Relaxed structures: amorphous Ga0.6Zr0.4O1.24N0.31 on 4H-SiC

The learned potential PET-MAD made the insulator by melting and quenching. DFT then relaxed each cell, the stacks only partly.

A periodic stack with two interfaces, and hydrogen caps where the channel is cut (C120Ga25H24N15O61Si120Zr17), relaxed in r2SCAN:
382
Lattice="9.2284 5.328 0 -9.2284 5.328 0 0 0 45.6748" pbc="T T T"
Si -1.5 2.656 0.021
Si -6.142 5.348 0.028
Si 0.008 5.346 0.04
Si 3.092 5.337 0.006
Si -3.045 5.364 0.026
C 3.096 7.134 0.549
C -3.069 1.799 0.612
C 0.019 1.797 0.647
C 3.07 1.79 0.619
C -1.52 4.448 0.633
C -7.688 4.467 0.623
C -4.594 4.46 0.63
C 1.554 4.454 0.603
C 4.613 4.454 0.615
C 7.697 4.451 0.595
C -3.077 7.133 0.621
C 0.013 7.125 0.64
Si -3.077 1.781 2.506
Si 0.005 1.776 2.517
Si 3.073 1.777 2.506
Si -7.693 4.444 2.509
Si -4.609 4.441 2.515
Si -1.535 4.44 2.518
Si 1.542 4.437 2.509
Si 4.612 4.438 2.509
Si 7.692 4.44 2.496
Si -3.077 7.11 2.51
Si 0.002 7.111 2.519
Si 3.082 7.111 2.494
C -1.538 0.888 3.142
C 1.538 0.888 3.142
C -6.152 3.552 3.142
C -3.076 3.552 3.142
C 0 3.552 3.142
C 3.076 3.552 3.142
C 6.152 3.552 3.142
C -4.614 6.216 3.142
C -1.538 6.216 3.142
C 1.538 6.216 3.142
C 4.614 6.216 3.142
C 0 8.88 3.142
Si -1.538 0.888 5.036
Si 1.538 0.888 5.036
Si -6.152 3.552 5.036
Si -3.076 3.552 5.036
Si 0 3.552 5.036
Si 3.076 3.552 5.036
Si 6.152 3.552 5.036
Si -4.614 6.216 5.036
Si -1.538 6.216 5.036
Si 1.538 6.216 5.036
Si 4.614 6.216 5.036
Si 0 8.88 5.036
C -3.076 1.776 5.666
C 0 1.776 5.666
C 3.076 1.776 5.666
C -7.69 4.44 5.666
C -4.614 4.44 5.666
C -1.538 4.44 5.666
C 1.538 4.44 5.666
C 4.614 4.44 5.666
C 7.69 4.44 5.666
C -3.076 7.104 5.666
C 0 7.104 5.666
C 3.076 7.104 5.666
Si -3.076 1.776 7.554
Si 0 1.776 7.554
Si 3.076 1.776 7.554
Si -7.69 4.44 7.554
Si -4.614 4.44 7.554
Si -1.538 4.44 7.554
Si 1.538 4.44 7.554
Si 4.614 4.44 7.554
Si 7.69 4.44 7.554
Si -3.076 7.104 7.554
Si 0 7.104 7.554
Si 3.076 7.104 7.554
C 0 0 8.178
C -4.614 2.664 8.178
C -1.538 2.664 8.178
C 1.538 2.664 8.178
C 4.614 2.664 8.178
C -6.152 5.328 8.178
C -3.076 5.328 8.178
C 0 5.328 8.178
C 3.076 5.328 8.178
C 6.152 5.328 8.178
C -1.538 7.992 8.178
C 1.538 7.992 8.178
Si 0 0 10.071
Si -4.614 2.664 10.071
Si -1.538 2.664 10.071
Si 1.538 2.664 10.071
Si 4.614 2.664 10.071
Si -6.152 5.328 10.071
Si -3.076 5.328 10.071
Si 0 5.328 10.071
Si 3.076 5.328 10.071
Si 6.152 5.328 10.071
Si -1.538 7.992 10.071
Si 1.538 7.992 10.071
C -3.076 1.776 10.702
C 0 1.776 10.702
C 3.076 1.776 10.702
C -7.69 4.44 10.702
C -4.614 4.44 10.702
C -1.538 4.44 10.702
C 1.538 4.44 10.702
C 4.614 4.44 10.702
C 7.69 4.44 10.702
C -3.076 7.104 10.702
C 0 7.104 10.702
C 3.076 7.104 10.702
H -3.076 1.776 11.772
H 0 1.776 11.772
H 3.076 1.776 11.772
H -7.69 4.44 11.772
H -4.614 4.44 11.772
H -1.538 4.44 11.772
H 1.538 4.44 11.772
H 4.614 4.44 11.772
H 7.69 4.44 11.772
H -3.076 7.104 11.772
H 0 7.104 11.772
H 3.076 7.104 11.772
H -3.076 1.776 15.632
H 0 1.776 15.632
H 3.076 1.776 15.632
H -7.69 4.44 15.632
H -4.614 4.44 15.632
H -1.538 4.44 15.632
H 1.538 4.44 15.632
H 4.614 4.44 15.632
H 7.69 4.44 15.632
H -3.076 7.104 15.632
H 0 7.104 15.632
H 3.076 7.104 15.632
C -3.076 1.776 16.702
C 0 1.776 16.702
C 3.076 1.776 16.702
C -7.69 4.44 16.702
C -4.614 4.44 16.702
C -1.538 4.44 16.702
C 1.538 4.44 16.702
C 4.614 4.44 16.702
C 7.69 4.44 16.702
C -3.076 7.104 16.702
C 0 7.104 16.702
C 3.076 7.104 16.702
Si 0 0 17.333
Si -4.614 2.664 17.333
Si -1.538 2.664 17.333
Si 1.538 2.664 17.333
Si 4.614 2.664 17.333
Si -6.152 5.328 17.333
Si -3.076 5.328 17.333
Si 0 5.328 17.333
Si 3.076 5.328 17.333
Si 6.152 5.328 17.333
Si -1.538 7.992 17.333
Si 1.538 7.992 17.333
C 0 0 19.227
C -4.614 2.664 19.227
C -1.538 2.664 19.227
C 1.538 2.664 19.227
C 4.614 2.664 19.227
C -6.152 5.328 19.227
C -3.076 5.328 19.227
C 0 5.328 19.227
C 3.076 5.328 19.227
C 6.152 5.328 19.227
C -1.538 7.992 19.227
C 1.538 7.992 19.227
Si -3.076 1.776 19.85
Si 0 1.776 19.85
Si 3.076 1.776 19.85
Si -7.69 4.44 19.85
Si -4.614 4.44 19.85
Si -1.538 4.44 19.85
Si 1.538 4.44 19.85
Si 4.614 4.44 19.85
Si 7.69 4.44 19.85
Si -3.076 7.104 19.85
Si 0 7.104 19.85
Si 3.076 7.104 19.85
C -3.076 1.776 21.738
C 0 1.776 21.738
C 3.076 1.776 21.738
C -7.69 4.44 21.738
C -4.614 4.44 21.738
C -1.538 4.44 21.738
C 1.538 4.44 21.738
C 4.614 4.44 21.738
C 7.69 4.44 21.738
C -3.076 7.104 21.738
C 0 7.104 21.738
C 3.076 7.104 21.738
Si -1.538 0.888 22.369
Si 1.538 0.888 22.369
Si -6.152 3.552 22.369
Si -3.076 3.552 22.369
Si 0 3.552 22.369
Si 3.076 3.552 22.369
Si 6.152 3.552 22.369
Si -4.614 6.216 22.369
Si -1.538 6.216 22.369
Si 1.538 6.216 22.369
Si 4.614 6.216 22.369
Si 0 8.88 22.369
C -1.538 0.888 24.262
C 1.538 0.888 24.262
C -6.152 3.552 24.262
C -3.076 3.552 24.262
C 0 3.552 24.262
C 3.076 3.552 24.262
C 6.152 3.552 24.262
C -4.614 6.216 24.262
C -1.538 6.216 24.262
C 1.538 6.216 24.262
C 4.614 6.216 24.262
C 0 8.88 24.262
Si 0 1.77 24.884
Si 3.075 1.775 24.897
Si -4.622 4.44 24.905
Si -1.542 4.432 24.883
Si 1.547 4.436 24.898
Si 4.612 4.438 24.897
Si -3.08 7.102 24.881
Si -0.005 7.095 24.878
Si 3.082 7.104 24.9
Si 6.149 7.097 24.915
Si -1.544 9.762 24.899
Si 1.536 9.764 24.899
C -0.001 1.752 26.756
C -4.638 4.443 26.802
C -1.553 4.406 26.78
C 1.556 4.424 26.812
C 4.601 4.42 26.779
C -6.161 7.094 26.79
C -3.09 7.085 26.765
C -0.023 7.056 26.772
C 3.078 7.101 26.794
C 6.141 7.076 26.822
C -1.559 9.731 26.795
C 1.513 9.74 26.798
Si -1.537 2.619 27.39
Si 1.534 2.635 27.404
Si -3.094 5.313 27.378
Si -0.006 5.262 27.355
Si 3.11 5.333 27.446
Si -4.623 7.981 27.394
Si -1.56 7.951 27.385
Si 1.512 7.951 27.36
Si -0.039 10.629 27.397
Si -4.615 2.676 27.47
Si -6.192 5.328 27.451
Si 6.126 5.276 27.471
O -1.444 2.609 29.05
O -3.094 5.355 29.035
O 9.112 5.354 29.036
O 1.383 7.748 29.009
O -4.516 7.988 29.042
O 1.459 2.591 29.064
O -0.005 5.155 29.051
O -6.335 5.423 29.068
O 3.247 5.455 29.091
O -1.559 7.737 29.052
N -4.671 2.765 29.186
N 6.126 5.206 29.176
Ga -0.129 6.813 29.897
Ga 0.056 3.399 30.042
Ga -7.831 5.946 30.044
Ga -3.74 3.971 30.254
Ga 4.689 4.775 30.383
Zr -3.31 7.069 30.376
Zr 3.025 7.393 30.368
Zr 7.373 6.164 30.476
O 0.036 1.63 31.027
O 1.568 9.723 31.208
O -4.367 5.52 31.263
O -1.469 6.49 31.28
O -2.354 3.479 31.352
O 1.101 6.969 31.375
O 3.321 5.593 31.518
O -1.239 9.745 31.614
O 5.857 5.891 31.762
O 2.416 1.497 31.855
N 5.154 3.119 31.884
N 0.421 4.134 31.897
O 3.763 8.448 31.9
Ga -6.051 4.912 32.064
Ga -1.369 4.794 32.166
Zr 0.233 8.593 32.438
Ga 0.837 2.364 32.607
Ga 6.402 4.296 32.795
Zr 1.872 5.471 32.819
Ga 3.805 2.2 32.885
O 2.541 3.332 33.789
O -2.194 5.333 33.77
O 1.03 9.806 33.823
N -5.447 5.571 33.891
O 0.586 6.845 33.853
O -1.312 8.661 33.878
O -0.197 1.795 33.977
Ga -3.855 4.543 33.995
Ga 4.927 6.578 34.234
N 6.295 5.292 34.446
N 3.172 5.967 34.536
O -3.788 2.915 34.614
Zr 8.583 5.411 34.737
Ga -6.802 4.816 35.078
Zr -1.415 6.834 35.116
Ga 1.71 6.918 35.521
Zr 2.839 4.102 35.729
O -3.034 7.702 35.736
Ga 6.199 4.188 36.024
N 1.219 5.12 36.141
O 2.305 8.614 36.14
O -8.163 5.576 36.155
O -0.031 7.661 36.379
O 7.901 4.748 36.607
O -1.561 5.484 36.736
O 4.577 4.491 36.86
Ga -0.014 4.559 37.405
Zr 0.491 9.317 37.382
O 2.42 3.068 37.642
Ga -1.766 6.423 38.355
O -0.328 3.072 38.474
Ga 3.778 4.016 38.526
O -6.218 5.849 38.847
O -0.048 5.744 38.926
O -1.663 8.17 38.869
O -9.022 5.419 38.963
Zr 1.42 1.793 39.051
O -3.016 5.276 39.094
O 1.302 8.375 39.174
N 3.178 5.516 39.401
O -4.387 8.116 39.378
Zr -4.605 6.111 39.919
Zr 1.52 6.506 39.913
O -3.463 2.041 40.013
Zr -1.797 3.03 40.084
Ga 0.52 9.608 40.352
Ga 4.421 6.315 40.575
Zr -2.723 8.715 40.562
O 1.966 2.142 40.867
O -0.677 1.745 41.093
O 5.183 4.813 41.463
N -3.061 7.073 41.544
O 3.086 7.349 41.5
O -0.795 8.918 41.465
N -1.937 4.254 41.689
O -4.956 5.165 41.717
O 0.581 6.178 41.699
O -7.697 4.826 41.764
Zr -1.435 6.034 42.493
Zr 0.706 1.502 42.556
Zr -6.134 3.775 42.652
Ga -4.293 6.456 43.05
Ga -2.782 3.588 43.24
Ga 4.738 4.412 43.233
Ga 1.607 6.268 43.249
Ga -0.123 9.06 43.251
N 0.012 0.1 43.933
N 4.526 2.714 43.923
O -4.507 2.885 43.914
N 1.524 8.072 43.884
O 1.441 2.651 43.999
N -2.962 5.38 43.975
O 3.095 5.351 43.955
O 6.034 5.375 44.048
O -1.421 7.899 43.999
O -1.478 2.624 44.062
O -6.054 5.311 44.059
O 0.072 5.434 44.062
Si 0.001 0.054 45.639
Si -4.572 2.71 45.627
Si 1.535 2.671 45.633
Si 4.594 2.676 45.639
Si 6.159 5.351 45.66
Si -1.534 7.991 45.668
Si 1.534 8.042 45.661

A periodic stack with two interfaces, and hydrogen caps where the channel is cut (C120Ga25H24N15O61Si120Zr17), relaxed in r2SCAN:
382
Lattice="9.2284 5.328 0 -9.2284 5.328 0 0 0 44.9777" pbc="T T T"
Si 4.606 2.682 0.015
Si -6.124 5.312 0.018
Si -3.089 5.327 -0.001
Si 6.143 5.283 0.02
Si -1.526 7.95 -0.002
C -0.006 1.722 0.612
C -4.608 4.411 0.639
C -1.547 4.387 0.582
C 1.531 4.385 0.596
C 4.598 4.439 0.631
C -6.158 7.085 0.629
C -3.074 7.108 0.645
C 0.021 7.053 0.592
C 3.077 7.074 0.629
C 6.138 7.065 0.628
C -1.527 9.729 0.617
C 1.551 9.733 0.597
Si -0.001 1.764 2.508
Si -4.613 4.435 2.514
Si -1.541 4.429 2.497
Si 1.537 4.427 2.502
Si 4.611 4.442 2.514
Si -6.155 7.1 2.514
Si -3.075 7.108 2.514
Si 0.007 7.092 2.503
Si 3.076 7.099 2.511
Si 6.148 7.099 2.513
Si -1.536 9.76 2.511
Si 1.541 9.761 2.506
C -1.538 0.888 3.142
C 1.538 0.888 3.142
C -6.152 3.552 3.142
C -3.076 3.552 3.142
C 0 3.552 3.142
C 3.076 3.552 3.142
C 6.152 3.552 3.142
C -4.614 6.216 3.142
C -1.538 6.216 3.142
C 1.538 6.216 3.142
C 4.614 6.216 3.142
C 0 8.88 3.142
Si -1.538 0.888 5.036
Si 1.538 0.888 5.036
Si -6.152 3.552 5.036
Si -3.076 3.552 5.036
Si 0 3.552 5.036
Si 3.076 3.552 5.036
Si 6.152 3.552 5.036
Si -4.614 6.216 5.036
Si -1.538 6.216 5.036
Si 1.538 6.216 5.036
Si 4.614 6.216 5.036
Si 0 8.88 5.036
C -3.076 1.776 5.666
C 0 1.776 5.666
C 3.076 1.776 5.666
C -7.69 4.44 5.666
C -4.614 4.44 5.666
C -1.538 4.44 5.666
C 1.538 4.44 5.666
C 4.614 4.44 5.666
C 7.69 4.44 5.666
C -3.076 7.104 5.666
C 0 7.104 5.666
C 3.076 7.104 5.666
Si -3.076 1.776 7.554
Si 0 1.776 7.554
Si 3.076 1.776 7.554
Si -7.69 4.44 7.554
Si -4.614 4.44 7.554
Si -1.538 4.44 7.554
Si 1.538 4.44 7.554
Si 4.614 4.44 7.554
Si 7.69 4.44 7.554
Si -3.076 7.104 7.554
Si 0 7.104 7.554
Si 3.076 7.104 7.554
C 0 0 8.178
C -4.614 2.664 8.178
C -1.538 2.664 8.178
C 1.538 2.664 8.178
C 4.614 2.664 8.178
C -6.152 5.328 8.178
C -3.076 5.328 8.178
C 0 5.328 8.178
C 3.076 5.328 8.178
C 6.152 5.328 8.178
C -1.538 7.992 8.178
C 1.538 7.992 8.178
Si 0 0 10.071
Si -4.614 2.664 10.071
Si -1.538 2.664 10.071
Si 1.538 2.664 10.071
Si 4.614 2.664 10.071
Si -6.152 5.328 10.071
Si -3.076 5.328 10.071
Si 0 5.328 10.071
Si 3.076 5.328 10.071
Si 6.152 5.328 10.071
Si -1.538 7.992 10.071
Si 1.538 7.992 10.071
C -3.076 1.776 10.702
C 0 1.776 10.702
C 3.076 1.776 10.702
C -7.69 4.44 10.702
C -4.614 4.44 10.702
C -1.538 4.44 10.702
C 1.538 4.44 10.702
C 4.614 4.44 10.702
C 7.69 4.44 10.702
C -3.076 7.104 10.702
C 0 7.104 10.702
C 3.076 7.104 10.702
H -3.076 1.776 11.772
H 0 1.776 11.772
H 3.076 1.776 11.772
H -7.69 4.44 11.772
H -4.614 4.44 11.772
H -1.538 4.44 11.772
H 1.538 4.44 11.772
H 4.614 4.44 11.772
H 7.69 4.44 11.772
H -3.076 7.104 11.772
H 0 7.104 11.772
H 3.076 7.104 11.772
H -3.076 1.776 15.632
H 0 1.776 15.632
H 3.076 1.776 15.632
H -7.69 4.44 15.632
H -4.614 4.44 15.632
H -1.538 4.44 15.632
H 1.538 4.44 15.632
H 4.614 4.44 15.632
H 7.69 4.44 15.632
H -3.076 7.104 15.632
H 0 7.104 15.632
H 3.076 7.104 15.632
C -3.076 1.776 16.702
C 0 1.776 16.702
C 3.076 1.776 16.702
C -7.69 4.44 16.702
C -4.614 4.44 16.702
C -1.538 4.44 16.702
C 1.538 4.44 16.702
C 4.614 4.44 16.702
C 7.69 4.44 16.702
C -3.076 7.104 16.702
C 0 7.104 16.702
C 3.076 7.104 16.702
Si 0 0 17.333
Si -4.614 2.664 17.333
Si -1.538 2.664 17.333
Si 1.538 2.664 17.333
Si 4.614 2.664 17.333
Si -6.152 5.328 17.333
Si -3.076 5.328 17.333
Si 0 5.328 17.333
Si 3.076 5.328 17.333
Si 6.152 5.328 17.333
Si -1.538 7.992 17.333
Si 1.538 7.992 17.333
C 0 0 19.227
C -4.614 2.664 19.227
C -1.538 2.664 19.227
C 1.538 2.664 19.227
C 4.614 2.664 19.227
C -6.152 5.328 19.227
C -3.076 5.328 19.227
C 0 5.328 19.227
C 3.076 5.328 19.227
C 6.152 5.328 19.227
C -1.538 7.992 19.227
C 1.538 7.992 19.227
Si -3.076 1.776 19.85
Si 0 1.776 19.85
Si 3.076 1.776 19.85
Si -7.69 4.44 19.85
Si -4.614 4.44 19.85
Si -1.538 4.44 19.85
Si 1.538 4.44 19.85
Si 4.614 4.44 19.85
Si 7.69 4.44 19.85
Si -3.076 7.104 19.85
Si 0 7.104 19.85
Si 3.076 7.104 19.85
C -3.076 1.776 21.738
C 0 1.776 21.738
C 3.076 1.776 21.738
C -7.69 4.44 21.738
C -4.614 4.44 21.738
C -1.538 4.44 21.738
C 1.538 4.44 21.738
C 4.614 4.44 21.738
C 7.69 4.44 21.738
C -3.076 7.104 21.738
C 0 7.104 21.738
C 3.076 7.104 21.738
Si -1.538 0.888 22.369
Si 1.538 0.888 22.369
Si -6.152 3.552 22.369
Si -3.076 3.552 22.369
Si 0 3.552 22.369
Si 3.076 3.552 22.369
Si 6.152 3.552 22.369
Si -4.614 6.216 22.369
Si -1.538 6.216 22.369
Si 1.538 6.216 22.369
Si 4.614 6.216 22.369
Si 0 8.88 22.369
C -1.538 0.888 24.262
C 1.538 0.888 24.262
C -6.152 3.552 24.262
C -3.076 3.552 24.262
C 0 3.552 24.262
C 3.076 3.552 24.262
C 6.152 3.552 24.262
C -4.614 6.216 24.262
C -1.538 6.216 24.262
C 1.538 6.216 24.262
C 4.614 6.216 24.262
C 0 8.88 24.262
Si -3.081 1.778 24.894
Si 0.002 1.788 24.904
Si 3.079 1.779 24.899
Si -7.689 4.448 24.897
Si -4.62 4.441 24.894
Si -1.536 4.445 24.882
Si 1.542 4.437 24.896
Si 4.614 4.441 24.886
Si 7.695 4.449 24.896
Si -3.077 7.113 24.887
Si -0.005 7.108 24.894
Si 3.075 7.1 24.898
C -1.532 4.481 26.744
C -3.095 1.792 26.777
C 0.001 1.831 26.808
C 3.083 1.803 26.801
C -7.687 4.481 26.808
C -4.632 4.462 26.775
C 1.552 4.452 26.79
C 4.613 4.456 26.767
C 7.708 4.485 26.8
C -0.012 7.142 26.798
C 3.062 7.107 26.802
C -3.079 7.151 26.775
Si 0.017 0.069 27.426
Si -4.634 2.687 27.417
Si -1.58 2.727 27.39
Si 1.56 2.699 27.447
Si 4.62 2.7 27.41
Si 0.015 5.347 27.408
Si 3.083 5.322 27.422
Si 6.141 5.34 27.405
Si -6.148 5.368 27.424
Si -3.073 5.364 27.375
Si -1.564 8.047 27.395
Si 1.539 8.026 27.384
N -3.176 5.405 29.048
O 1.475 8.066 29.044
O 0.054 0.271 29.096
O 1.668 2.722 29.117
O 4.616 2.729 29.088
N -1.687 2.817 29.107
O 3.207 5.221 29.092
N 6.141 5.298 29.136
O -6.216 5.439 29.114
N 0.112 5.428 29.114
N 4.534 8.006 29.144
O -1.545 8.117 29.083
Ga -0.062 7.167 29.72
Ga -3.248 3.709 30.012
Ga -0.476 3.964 30.058
Ga 4.57 6.278 30.115
Zr 7.587 6.272 30.204
Ga 3.184 3.729 30.314
Ga 3.061 8.774 30.264
Zr -4.398 6.24 30.354
Ga 6.396 3.735 30.506
Zr 1.567 1.014 30.615
O -0.088 2.322 31.073
O 3.201 2.025 31.21
O -7.596 4.387 31.191
O -4.727 4.449 31.179
O 3.157 7.122 31.174
O 4.759 4.578 31.328
O -1.729 4.526 31.361
O 6.043 6.998 31.404
O -3.07 7.388 31.495
O 1.922 4.436 31.626
N -0.028 7.201 31.638
N 7.732 4.709 31.694
Ga 1.677 6.306 31.751
Ga -1.677 6.235 32.102
Ga 0.095 9.106 32.162
O 1.17 1.17 32.832
Ga -0.238 2.387 32.903
Zr 6.007 5.803 33.096
Ga 2.017 4.319 33.55
O 1.977 6.183 33.571
O 0.164 3.972 33.747
O -1.606 1.608 33.821
O -2.26 6.061 33.84
O 0.977 9.153 33.909
O 4.82 6.751 34.32
Zr -4.48 7.694 34.332
O 6.036 4.067 34.423
Ga -7.621 5.662 34.388
Ga -1.025 5.071 34.749
Ga 1.411 7.509 34.665
N 3.126 3.522 34.764
O -5.797 5.965 34.806
O 0.026 6.483 35.461
Ga -1.106 1.85 35.668
N 0.575 0.983 35.847
O -1.435 3.714 35.952
O 2.513 7.581 36.097
Zr 4.508 7.28 36.234
O -4.033 7.581 36.187
O 6.668 6.331 36.412
O -4.193 4.166 36.516
Zr 6.262 4.32 36.549
Ga 3.033 4.033 36.605
Zr -5.376 5.802 36.89
N 4.43 5.244 37.091
Ga 0.547 10.285 37.093
Ga -2.506 4.374 37.434
N -0.933 9.245 37.407
Zr 0.324 6.464 37.49
O 1.547 4.81 37.614
O -6.952 4.8 37.844
O -1.441 5.83 37.838
O 2.954 2.582 37.944
O 4.124 7.599 38.342
O -4.247 6.047 38.463
O -2.478 3.096 38.655
O 6.012 3.878 38.775
O 1.011 7.758 38.811
Ga 1.976 3.81 39.178
Ga -1.345 9.183 39.218
Zr 4.644 5.854 39.285
Zr 2.694 8.601 39.387
Zr -4.566 7.676 39.545
O 3.698 4.214 39.86
Ga -3.158 3.294 40.298
O 3.063 6.76 40.476
O 6.07 6.662 40.582
O -4.87 3.851 40.729
N 1.126 4.281 40.723
O -6.022 6.897 40.852
O -3.362 7.057 41.019
N -1.182 9.53 40.963
O -0.083 1.578 41.138
O -1.816 4.292 41.128
O 1.783 9.487 41.141
O 0.102 6.965 41.33
Zr 1.808 5.918 41.803
Zr -7.539 6.168 41.888
Zr -0.187 3.41 41.997
Zr 7.395 5.869 41.956
Zr -1.779 6.252 41.971
Ga 0.101 8.693 42.131
Ga -5.786 3.665 42.399
Ga -4.584 6.482 42.543
N -6.067 5.361 43.245
O -1.533 2.37 43.318
O 1.395 2.459 43.287
O -0.021 5.139 43.273
O 2.915 5.342 43.337
N -3.095 5.527 43.297
O -1.346 7.887 43.33
O 4.572 7.945 43.342
O 1.644 7.974 43.267
O 0.048 10.492 43.271
O 4.523 2.746 43.381
O 6.226 5.244 43.377
Si -1.565 2.578 44.965
Si 1.529 2.599 44.958
Si -0.003 5.26 44.969
Si 3.062 5.303 44.956
Si 1.569 7.949 44.964
Si 4.614 7.957 44.972
Si 0.008 10.596 44.966
